Relaxed surfaces of Mo2GeC (P63/mmc)

Miller indices refer to the conventional cell with roughly a = 3.1 Å, c = 12.4 Å. A slab's termination, or an adsorbate's site, needn't be the most stable one. Unless it was free, the lattice is the bulk crystal's, which may come from another functional.

A (10-10) slab (8 C, 8 Ge and 16 Mo atoms), relaxed in r2SCAN:
32
Lattice="3.1392 0 0 0 12.4431 0 0 0 26.3606" pbc="T T F"
Ge 1.57 3.111 7.311
Mo 0 1.299 8.459
Mo 0 4.923 8.459
C 1.57 0.024 9.019
C 1.57 6.197 9.019
Mo 0 7.253 10.014
Mo 0 11.412 10.014
Ge 0 3.111 10.14
Ge 1.57 9.332 10.688
Mo 1.57 1.15 10.979
Mo 1.57 5.071 10.979
C 0 6.295 11.781
C 0 12.37 11.781
Mo 1.57 7.358 12.736
Mo 1.57 11.307 12.736
Ge 1.57 3.111 12.799
Mo 0 1.136 13.624
Mo 0 5.085 13.624
Ge 0 9.332 13.562
C 1.57 0.073 14.58
C 1.57 6.148 14.58
Mo 0 7.372 15.382
Mo 0 11.293 15.382
Ge 0 3.111 15.672
Ge 1.57 9.332 16.221
Mo 1.57 1.031 16.347
Mo 1.57 5.19 16.347
C 0 6.246 17.341
C 0 12.419 17.341
Mo 1.57 7.52 17.901
Mo 1.57 11.144 17.901
Ge 0 9.332 19.05

A (10-12) slab (10 C, 10 Ge and 20 Mo atoms), relaxed in r2SCAN:
40
Lattice="3.1392 0 0 0 13.5792 0 0 0 27.1" pbc="T T F"
Mo 0 3.64 7.541
Ge 0 1.184 7.686
C 1.57 4.621 8.38
Mo 1.57 12.738 8.485
C 0 11.366 8.576
Ge 0 7.851 8.919
Mo 1.57 9.989 9.112
Mo 0 5.245 9.685
Mo 1.57 2.85 9.78
Ge 1.57 0.37 10.622
Mo 0 11.766 10.768
C 0 3.574 11.034
C 1.57 10.324 11.083
Ge 1.57 6.772 11.284
Mo 0 8.929 11.495
Mo 0 1.774 12.261
Mo 1.57 4.19 12.337
Mo 1.57 10.647 13.243
Ge 0 12.821 13.175
C 1.57 2.435 13.55
C 0 9.225 13.55
Ge 0 5.629 13.925
Mo 1.57 7.803 13.857
Mo 1.57 0.681 14.763
Mo 0 3.097 14.839
Mo 0 9.521 15.605
Ge 1.57 11.678 15.816
C 1.57 8.127 16.017
C 0 1.297 16.066
Mo 0 6.684 16.332
Ge 1.57 4.501 16.478
Mo 1.57 2.021 17.32
Mo 0 13.205 17.415
Mo 1.57 8.461 17.988
Ge 0 10.599 18.181
C 0 7.085 18.524
Mo 1.57 5.712 18.615
C 1.57 0.249 18.719
Ge 0 3.687 19.414
Mo 0 1.23 19.559

A (10-11) slab (8 C, 8 Ge and 16 Mo atoms), relaxed in r2SCAN with the first 13 atoms held:
32
Lattice="3.1392 0 0 1.5696 12.7367 0 0 0 26.1062" pbc="T T F"
C 3.139 4.918 11.07
Ge 1.57 1.685 11.291
Mo 1.57 12.281 11.751
Mo 1.57 5.816 12.193
C 3.139 10.996 12.398
Mo 3.139 3.439 12.602
Mo 1.57 9.711 13.045
Ge 3.139 7.57 13.504
C 1.57 4.337 13.726
Ge 3.139 1.105 13.947
Mo 3.139 11.7 14.407
Mo 3.139 5.235 14.849
C 1.57 10.416 15.054
Mo 3.139 4.482 7.579
Ge 3.139 2.1 8.286
C 1.57 5.495 8.327
Mo 1.57 0.177 9.344
Mo 3.139 6.284 9.615
C 1.57 11.563 9.653
Mo 1.57 3.925 9.941
Mo 3.139 10.326 10.456
Ge 1.57 8.182 10.668
Mo 1.569 2.863 15.332
Mo 3.139 9.085 15.653
Ge 1.569 7.004 16.083
C 3.139 3.717 16.493
Ge 1.57 0.489 16.69
Mo 1.57 11.092 16.966
Mo 1.569 4.857 17.312
C 3.139 9.841 17.745
Mo 1.57 8.484 18.07
Ge 3.139 6.442 18.772

A (20-21) slab (16 C, 16 Ge and 32 Mo atoms), relaxed in r2SCAN with the first 28 atoms held:
64
Lattice="3.1392 0 0 1.5696 25.0343 0 0 0 27.2005" pbc="T T F"
Mo 1.57 16.952 11.344
Ge 1.57 2.404 11.578
C 3.139 11.779 11.69
Ge 1.57 21.155 11.803
Mo 1.57 6.606 12.037
Mo 3.139 0.323 12.262
C 3.139 17.964 12.366
Mo 1.57 10.57 12.47
Mo 3.139 4.287 12.695
Ge 1.57 14.773 12.929
C 3.139 24.149 13.042
Ge 3.139 8.49 13.154
Mo 1.57 18.976 13.388
Mo 3.139 12.693 13.613
C 1.57 5.299 13.717
Mo 1.57 22.94 13.821
Mo 3.139 16.657 14.046
Ge 3.139 2.108 14.28
C 1.57 11.484 14.393
Ge 3.139 20.859 14.505
Mo 3.139 6.311 14.739
Mo 1.57 0.028 14.965
C 1.57 17.669 15.068
Mo 3.139 10.275 15.172
Mo 1.57 3.992 15.398
Ge 3.139 14.478 15.631
C 1.57 23.853 15.744
Ge 1.57 8.195 15.857
Mo 3.139 4.78 7.59
Ge 1.57 15.391 7.586
C 1.57 5.875 8.216
Mo 3.139 13.405 8.471
Ge 3.139 2.486 8.556
C 1.57 12.093 8.917
Mo 3.139 17.141 8.871
Mo 3.139 6.811 9.402
C 1.57 18.333 9.595
Mo 1.57 0.681 9.809
Mo 3.139 10.952 9.83
Mo 1.57 4.491 9.993
Ge 1.57 8.815 10.255
Ge 3.139 15.088 10.29
C 1.57 24.402 10.265
Mo 3.139 19.224 10.752
C 3.139 5.607 10.985
Mo 1.57 13.049 10.956
Mo 3.139 23.262 11.206
Mo 3.139 18.73 16.059
Mo 1.57 12.363 16.238
C 3.139 4.954 16.497
Mo 3.139 22.59 16.481
Mo 1.57 16.432 16.674
Ge 1.57 1.789 17.061
Ge 1.57 20.563 17.147
Mo 1.57 6.144 17.224
C 3.139 11.243 17.18
Mo 1.57 9.93 17.638
Mo 1.57 24.734 17.571
C 3.139 17.334 17.823
Ge 3.139 7.913 18.502
C 3.139 23.572 18.478
Mo 1.57 18.513 18.553
Mo 1.57 22.262 18.952
Ge 3.139 20.28 19.822

A (20-23) slab (16 C, 16 Ge and 32 Mo atoms), relaxed in r2SCAN with the first 31 atoms held:
64
Lattice="3.1392 0 0 1.5696 26.1886 0 0 0 26.2303" pbc="T T F"
Mo 3.139 9.634 10.95
Ge 1.57 0.981 10.975
Mo 1.57 18.516 11
C 3.139 4.219 11.082
Ge 1.57 7.457 11.19
Mo 3.139 16.111 11.165
Mo 1.57 24.992 11.215
C 3.139 23.649 11.728
Mo 1.57 22.305 12.242
Mo 1.57 4.998 12.291
Ge 3.139 13.652 12.266
C 1.57 16.89 12.374
Mo 3.139 2.593 12.457
Mo 1.57 11.475 12.507
Ge 3.139 20.128 12.482
C 3.139 10.131 13.02
Mo 1.57 8.787 13.533
Ge 3.139 0.134 13.558
Mo 3.139 17.669 13.583
C 1.57 3.372 13.666
Mo 1.57 15.264 13.749
Ge 3.139 6.611 13.773
Mo 3.139 24.146 13.798
C 1.57 22.802 14.312
Ge 1.57 12.805 14.85
Mo 3.139 21.458 14.825
Mo 3.139 4.152 14.875
Mo 1.57 1.746 15.04
C 3.139 16.043 14.958
Mo 3.139 10.628 15.09
Ge 1.57 19.282 15.065
Mo 3.139 4.159 7.583
Ge 3.139 1.704 8.055
C 1.57 5.093 8.436
Mo 1.57 16.764 8.893
Mo 3.139 25.851 8.896
C 1.57 24.47 9.083
Ge 1.57 14.32 9.275
C 3.139 17.762 9.71
Mo 3.139 5.745 9.808
Ge 1.57 21.003 9.829
Mo 3.139 23.136 9.75
Mo 1.57 3.356 9.861
Mo 3.139 12.328 10.169
C 1.57 10.939 10.323
C 1.57 9.32 15.654
Mo 3.139 7.914 16.077
Mo 1.57 16.843 16.139
Ge 3.139 25.465 16.219
C 3.139 2.472 16.316
Ge 1.57 5.792 16.285
Mo 1.57 23.332 16.284
Mo 3.139 14.413 16.362
C 3.139 22.016 16.951
Mo 1.57 20.636 17.138
Mo 1.57 3.506 17.256
Ge 3.139 11.926 17.508
Mo 1.57 9.782 17.604
C 1.57 15.191 17.624
Ge 3.139 18.653 18.052
C 3.139 8.445 18.237
Mo 1.57 7.062 18.413
Mo 3.139 16.211 18.421
Ge 3.139 4.944 18.874

A (10-13) slab (20 C, 20 Ge and 40 Mo atoms), relaxed in r2SCAN:
80
Lattice="6.2784 0 0 1.5696 14.8778 0 0 0 25.9486" pbc="T T F"
C 6.279 5.146 7.542
Ge 1.602 8.367 8.131
Ge 4.675 8.366 8.129
Ge 3.138 0.643 8.208
Ge 6.277 0.654 8.213
Mo 6.281 3.266 8.307
Mo 3.139 3.17 8.371
C 1.565 11.954 8.415
C 4.713 11.957 8.414
Mo 3.139 13.319 8.582
Mo 6.278 13.33 8.581
Mo 1.517 5.664 8.731
Mo 4.766 5.665 8.731
Mo 3.139 10.485 8.704
Mo 6.279 10.484 8.688
C 1.582 3.689 9.542
C 4.699 3.691 9.538
Mo 1.586 1.747 10.42
Mo 4.692 1.747 10.4
Ge 3.138 6.894 10.417
Ge 6.28 6.854 10.431
Mo 1.563 11.915 10.649
Mo 4.715 11.909 10.644
C 3.138 10.426 10.691
C 6.28 10.429 10.68
Mo 3.141 4.186 10.942
Mo 6.278 4.243 10.924
Mo 1.566 8.994 10.866
Mo 4.712 8.991 10.867
Ge 3.148 14.042 10.929
Ge 6.271 14.039 10.937
C 6.277 2.23 11.749
C 3.139 2.216 11.804
Ge 1.572 5.314 12.745
Ge 4.707 5.315 12.749
Mo 3.116 0.313 12.79
Mo 6.302 0.317 12.76
Mo 3.139 10.353 12.871
Mo 6.279 10.355 12.881
C 1.57 8.917 12.974
C 4.709 8.917 12.974
Mo 3.139 7.479 13.067
Mo 6.279 7.48 13.078
Mo 1.546 2.639 13.189
Mo 4.732 2.642 13.159
Ge 1.567 12.519 13.204
Ge 4.71 12.518 13.2
C 4.709 0.74 14.144
C 1.571 0.725 14.199
Ge 3.147 3.794 15.012
Ge 6.27 3.791 15.02
Mo 3.139 13.59 15.025
Mo 6.277 13.647 15.007
Mo 1.573 8.839 15.083
Mo 4.705 8.842 15.082
Mo 1.576 5.919 15.3
Mo 4.702 5.924 15.304
C 3.137 7.404 15.268
C 6.28 7.408 15.258
Mo 3.155 1.208 15.549
Mo 6.262 1.209 15.528
Ge 6.279 10.94 15.532
Ge 3.137 10.979 15.517
C 1.557 14.144 16.406
C 4.718 14.142 16.411
Mo 6.279 7.348 17.245
Mo 1.622 12.17 17.218
Mo 4.652 12.168 17.217
Mo 3.138 7.349 17.261
Mo 3.139 4.503 17.368
Mo 6.278 4.514 17.366
C 1.574 5.879 17.533
C 4.704 5.876 17.535
Mo 3.136 14.567 17.641
Mo 6.279 14.663 17.578
Ge 1.57 2.301 17.736
Ge 4.71 2.313 17.741
Ge 1.537 9.467 17.818
Ge 4.742 9.467 17.82
C 3.139 12.688 18.406
